Relaxed crystal structures

Cs2BeTe2 (Ibam), relaxed in r2SCAN+rVV10:
{"group": "Ibam", "cell": {"a": 7.704, "b": 14.941, "c": 6.798}, "sites": [["Cs", "8j", 0.169, 0.3541, 0], ["Be", "4a", 0, 0, 0.25], ["Te", "8j", 0.1644, 0.0919, 0]]}
